Relaxed point defects in Bi4SiSe7 (P-3m1)

Each is one defect in a periodic cell, named by the atoms that it adds and removes. Nearby atoms may have rearranged, and its site needn't be the most stable one. Unless it was free, the lattice is the bulk crystal's, which may come from another functional.

One interstitial Ni atom (Bi28NiSe49Si7, charge +1, atomic moments summing to 0.8 μB), loosely relaxed in r2SCAN+rVV10:
85
Lattice="8.185 7.0884 0 10.2313 -3.5442 0 2.0463 3.5442 -22.798" pbc="T T T"
Si 6.049 3.747 -22.672
Si 16.648 6.989 -22.74
Si 12.354 7.381 -22.72
Si 10.172 10.447 -22.682
Ni 15.572 2.82 -22.263
Se 8.042 4.763 -21.357
Se 10.233 1.023 -21.295
Se 12.288 4.754 -21.34
Se 10.329 8.343 -21.293
Se 14.265 8.278 -21.279
Se 4.102 4.634 -21.207
Se 16.479 4.787 -21.239
Bi 14.336 5.898 -19.42
Bi 8.176 2.342 -19.299
Bi 12.328 2.374 -19.282
Bi 4.121 2.329 -19.244
Bi 6.125 5.892 -19.176
Bi 10.156 5.916 -19.221
Bi 18.472 5.938 -19.228
Se 12.294 0.047 -17.667
Se 6.189 3.508 -17.652
Se 10.21 3.535 -17.73
Se 14.281 3.559 -17.694
Se 12.236 7.003 -17.734
Se 16.343 7.104 -17.745
Se 8.205 7.064 -17.624
Se 6.174 1.157 -14.925
Se 10.271 1.169 -14.927
Se 4.139 4.714 -14.927
Se 8.231 4.706 -14.912
Se 12.312 4.708 -14.92
Se 16.414 4.712 -14.931
Se 10.275 8.256 -14.922
Bi 8.213 2.341 -13.333
Bi 12.302 2.347 -13.335
Bi 4.119 2.353 -13.337
Bi 6.164 5.897 -13.336
Bi 10.258 5.893 -13.328
Bi 14.348 5.888 -13.337
Bi 18.445 5.897 -13.341
Se 8.209 -0.02 -11.396
Se 12.298 -0.016 -11.396
Se 6.159 3.527 -11.397
Se 10.249 3.522 -11.398
Se 14.345 3.52 -11.394
Se 8.204 7.078 -11.396
Se 12.306 7.073 -11.396
Bi 2.064 1.164 -9.459
Bi 6.157 1.161 -9.454
Bi 10.247 1.161 -9.45
Bi 8.201 4.708 -9.457
Bi 12.292 4.702 -9.459
Bi 16.381 4.707 -9.454
Bi 14.338 1.164 -9.449
Se 10.235 -1.205 -7.865
Se 4.099 2.337 -7.861
Se 8.189 2.348 -7.861
Se 12.279 2.345 -7.855
Se 6.141 5.892 -7.861
Se 10.231 5.887 -7.875
Se 14.314 5.888 -7.864
Se 4.072 -0.052 -5.082
Se 8.237 -0.036 -5.149
Se 12.344 -0.031 -5.093
Se 6.183 3.565 -5.081
Se 10.3 3.584 -5.089
Se 14.357 3.555 -5.08
Se 8.254 7.07 -5.078
Bi 6.244 1.149 -3.55
Bi 2.043 1.183 -3.526
Bi 10.234 1.193 -3.541
Bi 14.341 1.167 -3.491
Bi 8.225 4.728 -3.507
Bi 16.323 4.717 -3.522
Bi 12.261 4.784 -3.487
Se 4.229 2.334 -1.574
Se 8.154 2.259 -1.559
Se 6.279 -1.164 -1.536
Se 12.211 2.254 -1.487
Se 16.395 2.362 -1.481
Se 10.226 5.878 -1.488
Se 10.226 -1.008 -1.435
Si 8.047 0.092 -0.244
Si 11.726 0.344 -0.164
Si 5.96 3.388 -0.08

One interstitial Ni atom (Bi28NiSe49Si7, charge +3, atomic moments summing to 0.6 μB), relaxed in r2SCAN+rVV10:
85
Lattice="8.185 7.0884 0 10.2313 -3.5442 0 2.0463 3.5442 -22.798" pbc="T T T"
Si 16.65 6.901 -22.709
Si 8.186 7.264 -22.693
Si 20.332 6.981 -22.55
Se 12.355 4.522 -21.411
Se 14.285 8.532 -21.362
Se 10.24 1.075 -21.291
Se 16.592 4.77 -21.348
Se 8.312 4.96 -21.332
Se 10.165 8.276 -21.31
Se 3.772 4.542 -21.121
Bi 8.164 2.417 -19.307
Bi 6.097 5.875 -19.304
Bi 4.107 2.308 -19.199
Bi 10.173 5.894 -19.153
Bi 14.309 5.888 -19.227
Bi 18.443 5.933 -19.238
Bi 12.231 2.359 -19.133
Se 6.124 3.584 -17.7
Se 14.356 3.595 -17.674
Se 8.104 7.027 -17.693
Se 16.319 7.147 -17.743
Se 12.291 0.017 -17.604
Se 10.121 3.559 -17.619
Se 12.359 6.993 -17.62
Se 6.218 1.219 -14.914
Se 10.299 1.217 -14.908
Se 14.396 1.225 -14.916
Se 12.351 4.741 -14.906
Se 8.248 4.761 -14.896
Se 16.445 4.766 -14.919
Se 10.309 8.286 -14.927
Bi 4.157 2.399 -13.337
Bi 8.244 2.399 -13.316
Bi 12.336 2.393 -13.316
Bi 6.194 5.947 -13.319
Bi 10.294 5.933 -13.325
Bi 14.382 5.939 -13.329
Bi 18.482 5.946 -13.334
Se 8.244 0.025 -11.391
Se 12.34 0.027 -11.38
Se 6.18 3.584 -11.383
Se 10.286 3.574 -11.375
Se 14.371 3.576 -11.381
Se 8.245 7.124 -11.382
Se 12.331 7.119 -11.386
Bi 6.185 1.211 -9.456
Bi 2.096 1.212 -9.444
Bi 10.277 1.204 -9.443
Bi 14.37 1.213 -9.429
Bi 8.234 4.75 -9.446
Bi 12.324 4.752 -9.442
Bi 16.41 4.759 -9.447
Se 10.263 -1.159 -7.862
Se 4.135 2.389 -7.851
Se 8.215 2.386 -7.859
Se 6.184 5.946 -7.851
Se 10.259 5.94 -7.856
Se 14.345 5.95 -7.871
Se 12.303 2.384 -7.843
Se 8.204 -0.049 -5.187
Se 10.24 3.566 -5.154
Se 14.352 3.591 -5.233
Se 12.321 -0.08 -5.061
Se 4.065 -0.006 -5.07
Se 6.15 3.578 -5.13
Se 8.268 7.149 -5.026
Bi 16.303 4.713 -3.689
Bi 10.202 1.139 -3.583
Bi 8.159 4.674 -3.618
Bi 12.276 4.737 -3.614
Bi 6.131 1.136 -3.536
Bi 14.307 1.207 -3.545
Bi 2.035 1.211 -3.351
Se 10.132 -1.12 -1.528
Se 8.246 2.392 -1.463
Se 4.457 2.605 -1.524
Se 10.338 5.715 -1.477
Se 5.923 -0.96 -1.409
Se 12.194 2.045 -1.391
Se 16.367 2.33 -1.442
Si 3.911 -0.381 -0.196
Si 11.779 -0.021 -0.241
Si 10.189 3.392 -0.088
Si 8.002 0.257 -0.004
Ni 3.034 1.763 0.001
